Relaxed point defects in SrMg2N2 (P-3m1)

Each is one defect in a periodic cell, named by the atoms that it adds and removes. Nearby atoms may have rearranged, and its site needn't be the most stable one. Unless it was free, the lattice is the bulk crystal's, which may come from another functional.

Te in place of one N atom (Mg24N23Sr12Te, charge +1), loosely relaxed in r2SCAN:
60
Lattice="7.2233 0 -6.3452 -3.6116 6.2555 -6.3452 3.6116 6.2555 6.3452" pbc="T T T"
Mg 1.822 5.119 -8.653
Mg 5.397 5.178 -8.684
Mg 3.61 8.342 -8.473
N 3.6 4.155 -8.161
N 1.765 7.266 -8.105
N 5.466 7.283 -8.102
Sr 5.215 3.195 -6.506
Sr 0.014 6.251 -6.408
Sr 3.588 6.245 -6.289
Sr 1.803 9.406 -6.288
Sr 5.437 9.376 -6.287
Te 7.218 2.084 -4.704
N 1.808 5.22 -4.567
N 5.359 5.28 -4.551
N 3.611 8.342 -4.586
N 7.216 8.343 -4.568
N 0.085 8.357 -4.551
N 3.537 2.084 -4.544
N -1.768 5.154 -4.546
N 5.389 11.388 -4.549
Mg 0.017 4.149 -3.983
Mg 3.605 4.168 -4.002
Mg 1.829 7.315 -4.013
Mg 5.391 7.312 -4.012
Mg 3.611 10.4 -4.014
Mg 7.229 10.425 -4.004
Mg 5.076 0.82 -3.921
Mg 7.197 4.58 -3.92
Mg -1.442 7.117 -3.919
Mg 1.806 5.264 -2.388
Mg 7.179 8.319 -2.389
Mg 1.848 11.444 -2.39
Mg -0.001 2.087 -2.288
Mg 3.588 2.124 -2.338
Mg 5.326 5.248 -2.308
Mg 9.07 5.215 -2.339
Mg 3.611 8.342 -2.339
Mg 0.072 8.405 -2.308
N 1.814 1.029 -1.793
N 0.007 4.188 -1.793
N 3.602 4.193 -1.815
N 7.209 4.224 -1.759
N 1.821 7.31 -1.784
N 5.4 7.31 -1.782
N 9.01 7.3 -1.794
N 0.021 10.426 -1.816
N 3.61 10.407 -1.783
Sr 1.967 3.271 -0.167
Sr 0.039 12.306 -0.162
Sr 7.215 6.249 -0.065
Sr 0.001 6.272 -0.063
Sr 3.602 6.304 0.039
Sr 1.847 9.364 0.04
Sr 5.379 9.36 0.041
N 5.42 5.209 1.776
N 1.837 5.278 1.801
N 3.611 8.342 1.788
Mg 3.61 4.179 2.342
Mg 1.816 7.328 2.361
Mg 5.386 7.295 2.362
